Relaxed point defects in Ag2CdSiTeSe3 (Cm)

Each is one defect in a periodic cell, named by the atoms that it adds and removes. Nearby atoms may have rearranged, and its site needn't be the most stable one. Unless it was free, the lattice is the bulk crystal's, which may come from another functional.

One Se vacancy (Ag12Cd6Se17Si6Te6, charge +2), relaxed in r2SCAN+rVV10:
47
Lattice="8.3135 -4.1387 -6.0888 4.3665 -8.2774 6.0589 -4.3665 -8.2774 -6.0589" pbc="T T T"
Cd 5.394 -12.409 -9.487
Se 4.111 -8.221 -7.85
Te 3.503 -12.209 -7.511
Ag -0.408 -10.636 -6.272
Ag 3.914 -14.561 -6.205
Ag 4.33 -6.19 -6.144
Ag 3.595 -9.879 -5.868
Ag 8.193 -14.752 -5.388
Ag 8.127 -10.016 -5.37
Se 2 -6.484 -4.862
Se 6.24 -18.846 -4.607
Se 1.842 -14.803 -4.568
Se -2.295 -6.022 -4.576
Se 5.903 -14.188 -4.522
Se -2.325 -10.574 -4.487
Se 5.822 -10.536 -4.492
Se 6.341 -5.953 -4.544
Se 1.461 -10.242 -4.405
Si 2.559 -8.386 -3.858
Cd 1.872 -4.176 -3.354
Cd 6.143 -16.549 -3.189
Si 6.048 -4.1 -3.216
Si 10.318 -16.663 -3.135
Cd 10.364 -12.457 -3.052
Si 5.982 -12.382 -3.122
Cd 6.208 -8.222 -3.071
Si 10.314 -8.235 -3.078
Cd 1.939 -12.636 -3.048
Se 4.134 -4.213 -1.998
Te 3.77 -16.629 -1.674
Se 4.192 -12.42 -1.711
Se 8.496 -8.302 -1.723
Te 3.71 -8.116 -1.685
Te -0.317 -4.566 -1.66
Te 7.982 -12.281 -1.607
Te -0.367 -12.192 -1.518
Ag 0.032 -14.559 -0.175
Ag 4.093 -10.339 -0.209
Ag 0.079 -2.278 -0.215
Ag 4.144 -14.449 -0.109
Ag 4.188 -5.841 0.015
Ag 8.418 -10.167 0.167
Se 6.139 -10.122 1.418
Se 2.207 -10.642 1.647
Se 2.148 -5.952 1.659
Si 6.123 -8.358 2.876
Se 4.373 -8.381 4.348

One Se vacancy (Ag12Cd6Se17Si6Te6, charge -2), relaxed in r2SCAN+rVV10:
47
Lattice="8.3135 -4.1387 -6.0888 4.3665 -8.2774 6.0589 -4.3665 -8.2774 -6.0589" pbc="T T T"
Te 3.919 -12.467 -7.923
Se 4.127 -8.322 -7.852
Ag 7.995 -13.791 -6.254
Ag 8.043 -11.059 -6.274
Ag 4.215 -10.399 -6.199
Ag 3.949 -14.503 -6.084
Ag 4.271 -6.362 -6.144
Ag -0.292 -10.665 -6.025
Se 1.98 -10.16 -4.806
Se 1.984 -6.43 -4.816
Se 6.175 -18.864 -4.569
Se 1.785 -14.706 -4.528
Se 6.256 -6.02 -4.545
Se 6.017 -14.271 -4.433
Se 6.114 -10.526 -4.408
Se -2.262 -10.42 -4.292
Se -2.236 -6.148 -4.335
Si 1.437 -8.29 -3.488
Cd 10.2 -12.395 -3.274
Si 10.316 -16.623 -3.189
Cd 1.766 -12.308 -3.21
Cd 1.884 -4.247 -3.245
Si 6.154 -4.158 -3.17
Cd 6.101 -16.604 -3.063
Si 5.932 -12.401 -3.106
Si 10.221 -8.21 -3.128
Cd 5.866 -8.224 -2.997
Cd -1.063 -8.295 -2.468
Se 4.235 -4.177 -1.902
Se 4.078 -12.35 -1.78
Se 8.363 -8.268 -1.771
Te 3.364 -8.203 -1.664
Te 3.687 -16.616 -1.56
Te 7.938 -12.387 -1.552
Te -0.464 -12.241 -1.459
Te -0.369 -4.332 -1.521
Ag 0.117 -14.556 0.023
Ag 4.099 -14.3 -0.036
Ag 4.023 -10.345 -0.032
Ag 4.046 -6.032 -0.013
Ag 0.157 -2.016 -0.046
Ag 8.39 -10.151 0.071
Se 1.875 -10.646 1.504
Se 6.143 -10.101 1.509
Se 1.874 -5.865 1.511
Si 6.078 -8.274 2.913
Se 4.238 -8.268 4.286

One Se vacancy (Ag12Cd6Se17Si6Te6, charge +1, atomic moments summing to 0.6 μB), relaxed in r2SCAN+rVV10:
47
Lattice="8.3135 -4.1387 -6.0888 4.3665 -8.2774 6.0589 -4.3665 -8.2774 -6.0589" pbc="T T T"
Cd 5.388 -12.427 -9.541
Se 4.062 -8.272 -7.938
Te 3.511 -12.262 -7.55
Ag 3.923 -14.596 -6.198
Ag -0.245 -10.674 -6.175
Ag 3.709 -9.959 -5.889
Ag 4.023 -6.513 -5.886
Ag 8.224 -14.757 -5.467
Ag 8.14 -10.025 -5.431
Se 6.184 -18.867 -4.618
Se 5.944 -14.176 -4.552
Se 1.687 -6.394 -4.619
Se -2.319 -6.015 -4.597
Se 6.232 -5.978 -4.558
Se 1.894 -14.714 -4.507
Se -2.329 -10.602 -4.526
Se 5.892 -10.533 -4.41
Se 1.502 -10.076 -4.336
Si 2.894 -8.248 -4.048
Cd 1.86 -4.061 -3.305
Si 10.284 -16.64 -3.176
Cd 6.098 -16.544 -3.237
Si 6.019 -4.117 -3.221
Cd 10.366 -12.471 -3.093
Cd 2.001 -12.422 -3.13
Si 6.043 -12.406 -3.098
Si 10.315 -8.244 -3.091
Cd 6.15 -8.189 -2.949
Se 4.133 -4.188 -1.968
Te 3.777 -16.694 -1.656
Se 4.23 -12.405 -1.721
Se 8.509 -8.337 -1.722
Te 8.036 -12.53 -1.559
Te -0.344 -12.231 -1.556
Te 3.669 -8.056 -1.623
Te -0.376 -4.479 -1.649
Ag 4.188 -10.302 -0.253
Ag -0.019 -14.574 -0.152
Ag 4.07 -14.466 -0.205
Ag -0.009 -2.214 -0.154
Ag 8.394 -10.318 0.029
Ag 4.237 -5.841 0.051
Se 6.181 -10.052 1.414
Se 2.24 -10.645 1.585
Se 2.147 -5.961 1.646
Si 6.15 -8.299 2.883
Se 4.373 -8.365 4.323

One Se vacancy (Ag12Cd6Se17Si6Te6, charge -1, atomic moments summing to 0.6 μB), relaxed in r2SCAN+rVV10:
47
Lattice="8.3135 -4.1387 -6.0888 4.3665 -8.2774 6.0589 -4.3665 -8.2774 -6.0589" pbc="T T T"
Te 3.903 -12.45 -7.852
Se 4.116 -8.302 -7.849
Ag 7.991 -13.809 -6.354
Ag 8.021 -11.014 -6.353
Ag 4.082 -10.336 -6.154
Ag 3.937 -14.533 -6.066
Ag -0.324 -10.629 -6.059
Ag 4.185 -6.355 -6.112
Se 1.889 -10.128 -4.702
Se 1.928 -6.442 -4.708
Se 6.194 -18.877 -4.58
Se 6.221 -6.011 -4.554
Se 1.782 -14.712 -4.538
Se 6.064 -14.248 -4.504
Se 6.101 -10.555 -4.486
Se -2.279 -10.432 -4.308
Se -2.246 -6.136 -4.339
Si 1.513 -8.277 -3.339
Si 10.306 -16.612 -3.181
Cd 1.796 -12.351 -3.181
Cd 10.237 -12.41 -3.236
Cd 1.915 -4.2 -3.205
Si 6.171 -4.156 -3.174
Cd 6.13 -16.596 -3.121
Si 5.961 -12.407 -3.136
Si 10.225 -8.226 -3.136
Cd 5.964 -8.245 -3.042
Cd -1.194 -8.287 -2.587
Se 4.271 -4.177 -1.88
Se 4.118 -12.367 -1.795
Se 8.384 -8.278 -1.762
Te 3.73 -16.597 -1.6
Te 7.944 -12.387 -1.56
Te 3.466 -8.23 -1.637
Te -0.461 -12.254 -1.469
Te -0.372 -4.31 -1.526
Ag 0.125 -14.571 0.012
Ag 4.09 -14.316 -0.037
Ag 4.031 -10.403 -0.003
Ag 4.029 -6.021 0.004
Ag 0.126 -2 -0.027
Ag 8.402 -10.165 0.083
Se 1.873 -10.648 1.498
Se 6.161 -10.103 1.507
Se 1.858 -5.887 1.506
Si 6.097 -8.275 2.906
Se 4.265 -8.273 4.288

One Se vacancy (Ag12Cd6Se17Si6Te6, charge -3, atomic moments summing to 0.5 μB), relaxed in r2SCAN+rVV10:
47
Lattice="8.3135 -4.1387 -6.0888 4.3665 -8.2774 6.0589 -4.3665 -8.2774 -6.0589" pbc="T T T"
Te 3.907 -12.453 -7.924
Se 4.118 -8.34 -7.854
Ag 8.135 -11.067 -6.289
Ag 8.09 -13.767 -6.249
Ag 4.206 -10.397 -6.174
Ag 3.947 -14.475 -6.07
Ag 4.244 -6.381 -6.127
Ag -0.294 -10.669 -6.015
Se 1.969 -10.153 -4.779
Se 1.959 -6.461 -4.791
Se 6.173 -18.864 -4.575
Se 6.254 -6.001 -4.561
Se 1.773 -14.692 -4.53
Se 6.033 -14.265 -4.439
Se 6.141 -10.544 -4.415
Se -2.264 -10.333 -4.299
Se -2.269 -6.252 -4.335
Cd 10.158 -12.396 -3.42
Si 1.422 -8.301 -3.396
Si 10.317 -16.701 -3.206
Cd 1.785 -12.3 -3.193
Cd 1.846 -4.261 -3.247
Si 6.131 -4.154 -3.157
Cd 6.106 -16.601 -3.074
Si 5.949 -12.402 -3.101
Si 10.259 -8.143 -3.142
Cd 5.956 -8.222 -2.992
Cd -1.169 -8.3 -2.417
Se 4.192 -4.161 -1.91
Se 4.099 -12.357 -1.763
Se 8.41 -8.242 -1.756
Te 3.462 -8.201 -1.681
Te 3.686 -16.615 -1.577
Te 7.963 -12.401 -1.563
Te -0.375 -4.352 -1.492
Te -0.429 -12.207 -1.431
Ag 0.165 -2.009 -0.06
Ag 0.113 -14.568 -0.019
Ag 4.076 -14.311 -0.016
Ag 3.984 -10.339 -0.006
Ag 3.999 -6.019 -0.003
Ag 8.388 -10.162 0.054
Se 1.846 -10.7 1.5
Se 6.142 -10.096 1.499
Se 1.846 -5.816 1.509
Si 6.069 -8.27 2.901
Se 4.211 -8.277 4.24

One Te vacancy (Ag12Cd6Se18Si6Te5, charge +2), loosely relaxed in r2SCAN+rVV10:
47
Lattice="8.3135 -4.1387 -6.0888 4.3665 -8.2774 6.0589 -4.3665 -8.2774 -6.0589" pbc="T T T"
Se 3.984 -8.627 -7.952
Ag 3.935 -6.638 -6.291
Ag 8.176 -18.817 -6.203
Ag 8.152 -6.036 -6.212
Ag -0.242 -10.375 -6.036
Ag 4.189 -9.764 -5.656
Ag 4.185 -15.119 -5.611
Se 6.063 -18.825 -4.609
Se 1.864 -14.708 -4.578
Se -2.456 -10.601 -4.636
Se 1.89 -10.139 -4.554
Se 6.023 -6.002 -4.628
Se 6.274 -14.199 -4.514
Se 6.271 -10.596 -4.478
Se 1.987 -6.45 -4.499
Cd -1.809 -8.274 -3.605
Si 5.469 -4.134 -3.593
Si 10.23 -16.616 -3.172
Si 10.25 -8.223 -3.169
Cd 5.995 -16.475 -3.134
Cd 1.855 -12.438 -3.112
Si 6.034 -12.411 -3.09
Cd 10.204 -12.405 -3.129
Si 1.88 -8.307 -3.147
Cd 6.037 -8.314 -3.098
Cd 1.759 -4.117 -3.132
Se 8.386 -7.933 -1.87
Se 4.178 -12.455 -1.794
Se 0.052 -8.307 -1.789
Se 4.201 -4.093 -1.787
Te 3.698 -16.478 -1.562
Te -0.485 -12.36 -1.552
Te 7.966 -12.414 -1.453
Te 3.773 -8.355 -1.492
Te -0.526 -4.226 -1.521
Ag 8.339 -9.932 -0.216
Ag 0.093 -10.191 0.021
Ag 0.059 -6.432 0.009
Ag 4.124 -6.073 -0.035
Ag 4.246 -14.3 0.108
Ag 4.228 -10.63 0.074
Se 1.939 -14.226 1.407
Se 6.327 -10.11 1.518
Se 2.075 -10.615 1.61
Se 2.05 -5.935 1.585
Si 6.129 -8.264 2.865
Se 4.277 -8.286 4.177

One Te vacancy (Ag12Cd6Se18Si6Te5, charge -2), loosely relaxed in r2SCAN+rVV10:
47
Lattice="8.3135 -4.1387 -6.0888 4.3665 -8.2774 6.0589 -4.3665 -8.2774 -6.0589" pbc="T T T"
Cd 4.337 -12.309 -8.508
Se 4.069 -8.659 -7.757
Ag 4.289 -13.795 -6.236
Ag 3.9 -6.582 -6.232
Ag 8.299 -18.692 -6.093
Ag 8.261 -14.14 -6.144
Ag 4.286 -10.995 -6.146
Ag -0.231 -10.572 -5.945
Se 5.969 -18.793 -4.809
Se 6.024 -6.016 -4.782
Se 2.047 -14.721 -4.675
Se 2.068 -10.103 -4.673
Se 1.884 -6.446 -4.543
Se 6.201 -14.274 -4.436
Se 6.252 -10.562 -4.394
Se -2.353 -10.377 -4.38
Se -2.444 -6.238 -4.305
Si 6.246 -4.114 -3.436
Cd 1.942 -12.396 -3.263
Cd 6.167 -16.673 -3.162
Si 10.221 -16.721 -3.151
Cd 10.369 -12.403 -3.156
Si 1.819 -8.317 -3.179
Si 10.248 -8.138 -3.194
Si 6.107 -12.43 -3.077
Cd 6.159 -8.144 -3.131
Cd 2.019 -4.162 -3.07
Se -0.123 -8.347 -2.063
Se 4.441 -4.079 -1.895
Se 4.23 -12.491 -1.755
Se 8.468 -7.885 -1.728
Te 3.804 -16.609 -1.612
Te -0.386 -12.352 -1.633
Te 3.799 -8.231 -1.565
Te -0.42 -4.234 -1.577
Te 8.073 -12.424 -1.49
Ag 8.212 -9.966 -0.225
Ag -0.043 -6.643 -0.087
Ag 4.064 -10.517 -0.006
Ag 4.192 -5.9 0.008
Ag 0.029 -1.986 -0.026
Ag 4.012 -14.446 0.115
Se 6.21 -10.127 1.509
Se 1.986 -5.897 1.548
Se 1.947 -10.682 1.609
Si 6.218 -8.245 2.832
Se 4.407 -8.25 4.24

One Te vacancy (Ag12Cd6Se18Si6Te5, charge +1, atomic moments summing to 0.5 μB), relaxed in r2SCAN+rVV10:
47
Lattice="8.3135 -4.1387 -6.0888 4.3665 -8.2774 6.0589 -4.3665 -8.2774 -6.0589" pbc="T T T"
Se 3.969 -8.628 -7.989
Ag 3.935 -6.651 -6.318
Ag 8.082 -18.84 -6.14
Ag 8.039 -6.073 -6.117
Ag -0.226 -10.389 -6.04
Ag 4.197 -9.693 -5.669
Ag 4.15 -15.189 -5.599
Se -2.458 -10.607 -4.655
Se 5.961 -18.849 -4.643
Se 1.828 -14.729 -4.57
Se 1.901 -10.131 -4.551
Se 5.918 -5.98 -4.619
Se 6.241 -14.203 -4.532
Se 6.26 -10.583 -4.481
Se 1.996 -6.456 -4.495
Cd -1.78 -8.266 -3.664
Cd 5.978 -16.561 -3.235
Si 10.228 -16.62 -3.187
Cd 6.024 -8.232 -3.165
Si 10.252 -8.223 -3.182
Si 5.958 -4.127 -3.248
Cd 1.868 -12.444 -3.135
Si 6.024 -12.411 -3.11
Cd 10.232 -12.393 -3.101
Si 1.891 -8.305 -3.137
Cd 1.863 -4.126 -3.099
Se 8.384 -7.951 -1.888
Se 4.179 -12.45 -1.792
Se 0.045 -8.292 -1.798
Se 4.204 -4.048 -1.781
Te 3.72 -16.475 -1.574
Te -0.474 -12.394 -1.574
Te -0.503 -4.213 -1.569
Te 7.947 -12.418 -1.47
Te 3.784 -8.341 -1.485
Ag 8.291 -9.933 -0.217
Ag 4.138 -5.998 -0.098
Ag 0.051 -10.21 -0.016
Ag 0.054 -6.4 0.007
Ag 4.261 -14.31 0.111
Ag 4.186 -10.621 0.084
Se 1.935 -14.211 1.366
Se 6.291 -10.11 1.53
Se 2.032 -10.603 1.605
Se 2.065 -5.944 1.577
Si 6.118 -8.274 2.893
Se 4.287 -8.319 4.235

One Te vacancy (Ag12Cd6Se18Si6Te5, charge -1, atomic moments summing to 0.6 μB), loosely relaxed in r2SCAN+rVV10:
47
Lattice="8.3135 -4.1387 -6.0888 4.3665 -8.2774 6.0589 -4.3665 -8.2774 -6.0589" pbc="T T T"
Si 5.877 -8.445 -9.185
Cd 4.519 -12.312 -8.74
Se 4.054 -8.652 -7.765
Ag 4.249 -13.784 -6.407
Ag 4.23 -10.994 -6.288
Ag 3.887 -6.534 -6.243
Ag 8.321 -18.731 -6.071
Ag -0.251 -10.5 -5.878
Se 5.997 -18.827 -4.748
Se 2.051 -14.714 -4.656
Se 2.07 -10.12 -4.658
Se 6.025 -5.988 -4.711
Se 6.141 -14.238 -4.541
Se 6.178 -10.588 -4.489
Se 1.917 -6.44 -4.51
Se -2.379 -10.331 -4.331
Se -2.407 -6.25 -4.29
Si 6.178 -4.117 -3.346
Cd 6.15 -16.611 -3.187
Cd 1.906 -12.402 -3.212
Cd 10.392 -12.393 -3.197
Si 1.841 -8.329 -3.17
Si 10.247 -8.122 -3.167
Si 6.061 -12.43 -3.12
Cd 6.14 -8.196 -3.134
Cd 2.023 -4.16 -3.02
Se -0.115 -8.357 -2.076
Se 4.22 -12.493 -1.756
Se 4.455 -4.073 -1.791
Se 8.443 -7.902 -1.716
Te 3.809 -16.603 -1.596
Te -0.406 -12.356 -1.588
Te 8.064 -12.425 -1.577
Te 3.797 -8.244 -1.538
Te -0.414 -4.235 -1.532
Ag 8.203 -10.023 -0.21
Ag 0.002 -9.99 -0.058
Ag -0.019 -6.675 -0.102
Ag 4.088 -10.528 0.014
Ag 0.025 -1.965 -0.004
Ag 4.059 -14.437 0.132
Ag 4.185 -5.955 0.064
Se 6.228 -10.143 1.535
Se 1.951 -5.851 1.542
Se 1.948 -10.714 1.606
Si 6.237 -8.242 2.836
Se 4.415 -8.251 4.227

One Ag vacancy (Ag11Cd6Se18Si6Te6, charge -1), loosely relaxed in r2SCAN+rVV10:
47
Lattice="8.3135 -4.1387 -6.0888 4.3665 -8.2774 6.0589 -4.3665 -8.2774 -6.0589" pbc="T T T"
Cd 5.892 -12.289 -9.299
Se 4.061 -8.251 -7.881
Te 3.61 -12.446 -7.635
Ag 4.081 -14.696 -6.072
Ag -0.216 -10.502 -6.074
Ag 8.253 -10.517 -6.113
Ag 4.008 -10.179 -6.092
Ag 4.023 -6.333 -6.084
Se 6.359 -18.935 -4.65
Se 1.923 -14.732 -4.551
Se 6.181 -14.254 -4.577
Se 6.097 -10.603 -4.556
Se 1.843 -6.48 -4.562
Se 6.125 -5.983 -4.562
Se -2.356 -10.561 -4.509
Se 1.867 -10.162 -4.501
Cd 6.122 -16.646 -3.255
Si 10.247 -16.564 -3.219
Si 6.022 -12.442 -3.174
Si 1.759 -8.301 -3.162
Cd 6.07 -8.282 -3.155
Si 10.265 -8.257 -3.154
Cd 1.849 -4.147 -3.164
Si 6.035 -4.116 -3.211
Cd 10.403 -12.382 -3.086
Cd 1.767 -12.462 -3.041
Se 4.183 -12.476 -1.817
Se -0.086 -8.311 -1.815
Se 8.4 -8.312 -1.826
Se 4.196 -4.14 -1.849
Te 3.808 -16.557 -1.64
Te 7.99 -12.356 -1.576
Te 3.731 -8.275 -1.571
Te -0.473 -4.104 -1.568
Te -0.537 -12.664 -1.464
Ag -0.009 -10.355 -0.145
Ag -0.05 -1.784 -0.083
Ag 4.156 -10.553 -0.023
Ag 4.186 -6.026 0.014
Ag 4.017 -14.361 0.09
Ag 8.551 -10.145 0.103
Se 1.763 -14.158 1.403
Se 6.269 -10.112 1.481
Se 2.01 -5.942 1.515
Se 2.023 -10.537 1.552
Si 6.136 -8.292 2.894
Se 4.413 -8.054 4.338

One Cd vacancy (Ag12Cd5Se18Si6Te6, charge -2), relaxed in r2SCAN+rVV10:
47
Lattice="8.3135 -4.1387 -6.0888 4.3665 -8.2774 6.0589 -4.3665 -8.2774 -6.0589" pbc="T T T"
Te 3.839 -12.412 -7.951
Se 4.042 -8.259 -7.879
Ag 3.986 -14.485 -6.207
Ag 4.001 -10.357 -6.186
Ag 4.035 -6.387 -6.066
Ag 8.358 -18.754 -5.98
Ag -0.306 -10.52 -5.954
Se 6.089 -18.865 -4.552
Se 6.101 -14.246 -4.602
Se 6.123 -10.592 -4.598
Se 1.921 -10.092 -4.579
Se 6.105 -5.943 -4.57
Se 1.917 -14.718 -4.535
Se 1.893 -6.445 -4.539
Se -2.326 -10.495 -4.321
Se -2.325 -6.046 -4.344
Si 10.229 -16.556 -3.225
Cd 6.089 -16.55 -3.166
Si 6.015 -12.417 -3.215
Cd 6.124 -8.264 -3.195
Si 10.241 -8.274 -3.223
Cd 1.813 -12.371 -3.145
Cd 10.321 -12.406 -3.134
Si 1.751 -8.282 -3.138
Cd 1.825 -4.165 -3.084
Si 6.07 -4.133 -3.118
Se -0.188 -8.288 -2.04
Se 4.187 -12.449 -1.84
Se 8.423 -8.314 -1.813
Se 4.196 -4.101 -1.793
Te 3.772 -16.542 -1.554
Te 7.954 -12.416 -1.586
Te 3.792 -8.275 -1.608
Te -0.491 -12.442 -1.533
Te -0.515 -4.096 -1.518
Ag -0.043 -10.031 -0.118
Ag -0.03 -6.529 -0.137
Ag 4.144 -10.535 -0.027
Ag 8.375 -10.186 0.011
Ag 4.181 -6.029 -0.002
Ag 4.07 -14.285 0.092
Ag 0.075 -1.92 0.093
Se 1.985 -10.538 1.518
Se 6.218 -10.107 1.547
Se 1.988 -6.005 1.504
Si 6.159 -8.265 2.924
Se 4.349 -8.262 4.312

One Cd vacancy (Ag12Cd5Se18Si6Te6, charge -1, atomic moments summing to 0.7 μB), relaxed in r2SCAN+rVV10:
47
Lattice="8.3135 -4.1387 -6.0888 4.3665 -8.2774 6.0589 -4.3665 -8.2774 -6.0589" pbc="T T T"
Te 3.869 -12.408 -7.986
Se 4.05 -8.28 -7.858
Ag 3.984 -14.463 -6.206
Ag 4.01 -10.366 -6.194
Ag 4.022 -6.394 -6.066
Ag 8.356 -18.758 -6
Ag -0.313 -10.53 -5.957
Se 6.091 -18.864 -4.558
Se 6.107 -14.249 -4.594
Se 6.132 -10.587 -4.59
Se 1.917 -10.097 -4.584
Se 6.115 -5.945 -4.576
Se 1.906 -14.715 -4.531
Se 1.881 -6.442 -4.538
Se -2.335 -6.041 -4.351
Se -2.333 -10.495 -4.331
Cd 6.08 -16.555 -3.154
Si 10.239 -16.56 -3.226
Si 6.015 -12.417 -3.211
Cd 6.113 -8.257 -3.18
Si 10.248 -8.267 -3.228
Cd 1.831 -12.372 -3.148
Cd 10.321 -12.402 -3.141
Si 1.773 -8.284 -3.15
Cd 1.844 -4.163 -3.084
Si 6.052 -4.134 -3.136
Se -0.192 -8.295 -2.06
Se 4.195 -12.452 -1.834
Se 8.43 -8.285 -1.791
Se 4.201 -4.107 -1.788
Te 7.966 -12.415 -1.573
Te 3.782 -8.281 -1.588
Te 3.774 -16.548 -1.542
Te -0.475 -12.419 -1.524
Te -0.499 -4.124 -1.509
Ag -0.047 -9.99 -0.121
Ag -0.039 -6.578 -0.146
Ag 4.131 -10.551 -0.021
Ag 8.353 -10.171 0.01
Ag 4.169 -6.029 0.002
Ag 4.056 -14.283 0.087
Ag 0.078 -1.911 0.063
Se 1.978 -10.541 1.526
Se 1.978 -5.999 1.507
Se 6.205 -10.108 1.557
Si 6.173 -8.263 2.928
Se 4.342 -8.255 4.316

One Si vacancy (Ag12Cd6Se18Si5Te6, charge -4), relaxed in r2SCAN+rVV10:
47
Lattice="8.3135 -4.1387 -6.0888 4.3665 -8.2774 6.0589 -4.3665 -8.2774 -6.0589" pbc="T T T"
Cd 6.165 -12.432 -9.02
Se 4.083 -8.287 -7.792
Te 3.648 -12.421 -7.736
Ag 8.271 -18.788 -6.092
Ag 4.019 -14.634 -6.102
Ag 8.135 -14.14 -6.113
Ag 8.154 -10.712 -6.126
Ag 8.279 -6.072 -6.063
Ag 0.008 -10.704 -6.038
Ag 3.894 -10.292 -5.976
Ag 3.844 -6.28 -5.994
Se 6.096 -5.964 -4.584
Se 6.107 -18.82 -4.518
Se 1.915 -14.715 -4.478
Se 6.068 -14.305 -4.466
Se -2.287 -10.581 -4.532
Se 6.095 -10.57 -4.505
Se 1.851 -10.013 -4.48
Se 1.833 -6.54 -4.468
Se -2.335 -5.984 -4.51
Cd 1.863 -12.251 -3.307
Cd 1.814 -4.276 -3.342
Si 10.236 -16.562 -3.173
Si 5.995 -12.4 -3.161
Si 10.295 -8.281 -3.217
Si 5.997 -4.159 -3.197
Cd 6.064 -16.572 -2.956
Cd 5.958 -8.249 -2.917
Se 0.142 -8.296 -1.865
Se 8.448 -8.29 -1.857
Se 4.162 -4.185 -1.876
Se 4.186 -12.372 -1.807
Te 3.529 -8.263 -1.757
Te 8.071 -12.421 -1.689
Te -0.442 -12.404 -1.568
Te -0.461 -4.156 -1.57
Te 3.694 -16.577 -1.428
Ag 4.213 -10.254 -0.097
Ag 4.296 -6.281 -0.126
Ag 4.316 -14.202 0.038
Ag 8.383 -10.216 -0.039
Se 2.044 -5.903 1.399
Se 1.998 -10.643 1.451
Se 6.256 -10.095 1.548
Cd 2.021 -8.254 2.698
Si 6.19 -8.277 2.935
Se 4.292 -8.296 4.218

One Si vacancy (Ag12Cd6Se18Si5Te6, charge -3, atomic moments summing to 0.7 μB), loosely relaxed in r2SCAN+rVV10:
47
Lattice="8.3135 -4.1387 -6.0888 4.3665 -8.2774 6.0589 -4.3665 -8.2774 -6.0589" pbc="T T T"
Cd 6.112 -12.42 -9.096
Se 4.081 -8.295 -7.816
Te 3.658 -12.41 -7.692
Ag 8.236 -18.699 -6.16
Ag 8.057 -13.887 -6.217
Ag 8.056 -11.003 -6.206
Ag 4.01 -14.631 -6.055
Ag -0.034 -10.697 -6.048
Ag 3.992 -10.246 -5.975
Ag 3.942 -6.354 -5.974
Se -2.315 -10.589 -4.555
Se -2.371 -5.972 -4.553
Se 6.151 -5.963 -4.573
Se 6.11 -18.827 -4.519
Se 6.096 -14.286 -4.467
Se 6.152 -10.563 -4.473
Se 1.876 -10.047 -4.545
Se 1.837 -6.514 -4.533
Se 1.903 -14.712 -4.439
Cd 1.881 -12.249 -3.266
Cd 1.846 -4.299 -3.273
Si 10.231 -16.567 -3.196
Si 10.283 -8.273 -3.217
Si 6.016 -4.153 -3.186
Si 6.001 -12.401 -3.128
Cd 6.058 -16.579 -2.984
Cd 6.03 -8.204 -2.91
Se 0.235 -8.287 -2.163
Se 4.186 -12.332 -1.783
Te 3.608 -8.274 -1.75
Se 8.477 -8.286 -1.806
Se 4.193 -4.225 -1.844
Te 8.041 -12.438 -1.612
Te -0.438 -12.274 -1.559
Te -0.469 -4.29 -1.559
Te 3.705 -16.573 -1.427
Ag -0.029 -2.019 -0.071
Ag 4.274 -14.196 0.018
Ag 4.18 -10.214 -0.002
Ag 8.353 -10.208 0.011
Ag 4.251 -6.319 -0.04
Se 1.99 -5.918 1.421
Se 1.949 -10.622 1.459
Se 6.239 -10.118 1.606
Cd 1.992 -8.254 2.764
Si 6.178 -8.28 2.968
Se 4.277 -8.287 4.264

One interstitial Se atom (Ag12Cd6Se19Si6Te6, charge -2), relaxed in r2SCAN+rVV10:
49
Lattice="8.3135 -4.1387 -6.0888 4.3665 -8.2774 6.0589 -4.3665 -8.2774 -6.0589" pbc="T T T"
Cd 5.785 -12.063 -8.987
Se 3.955 -8.333 -8.062
Te 3.41 -12.243 -7.481
Ag 8.108 -18.964 -6.351
Ag 8.076 -14.052 -6.413
Ag 3.951 -14.544 -6.054
Ag -0.205 -10.493 -6.05
Ag 4.307 -6.664 -6.062
Ag 4.255 -9.944 -5.934
Se 8.586 -8.301 -5.182
Se 6.085 -14.329 -4.582
Se 6.308 -10.832 -4.58
Se 2.009 -6.471 -4.642
Se 6.073 -18.812 -4.547
Se 1.796 -14.736 -4.517
Se 1.948 -10.113 -4.533
Se 6.228 -5.781 -4.529
Se -1.852 -10.213 -3.997
Si 10.071 -16.567 -3.511
Cd 6.383 -8.325 -3.454
Si 10.025 -8.242 -3.326
Cd 5.916 -16.555 -3.175
Si 5.91 -12.545 -3.161
Si 1.849 -8.248 -3.188
Cd 1.671 -4.151 -3.231
Cd 10.106 -12.746 -3.055
Cd 1.646 -12.435 -3.051
Si 5.872 -4.041 -3.126
Te -0.764 -4.1 -1.907
Se 4.065 -12.441 -1.819
Te 3.978 -8.294 -1.823
Se 0.063 -7.829 -1.805
Se 3.995 -4.104 -1.802
Se 8.385 -8.258 -1.662
Te 3.659 -16.535 -1.56
Te 7.808 -12.61 -1.458
Te -0.634 -12.374 -1.456
Ag 8.4 -10.299 -0.078
Ag 3.983 -6.144 -0.12
Ag 4.093 -10.425 -0.047
Ag 4.207 -14.297 0.064
Ag 0.705 -6.824 0.486
Ag 0.488 -1.459 0.512
Se 1.791 -10.565 1.236
Se 1.848 -14.31 1.278
Se 6.214 -10.097 1.448
Se 2.612 -6.257 2.131
Si 6.069 -8.311 2.891
Se 4.283 -8.645 4.288
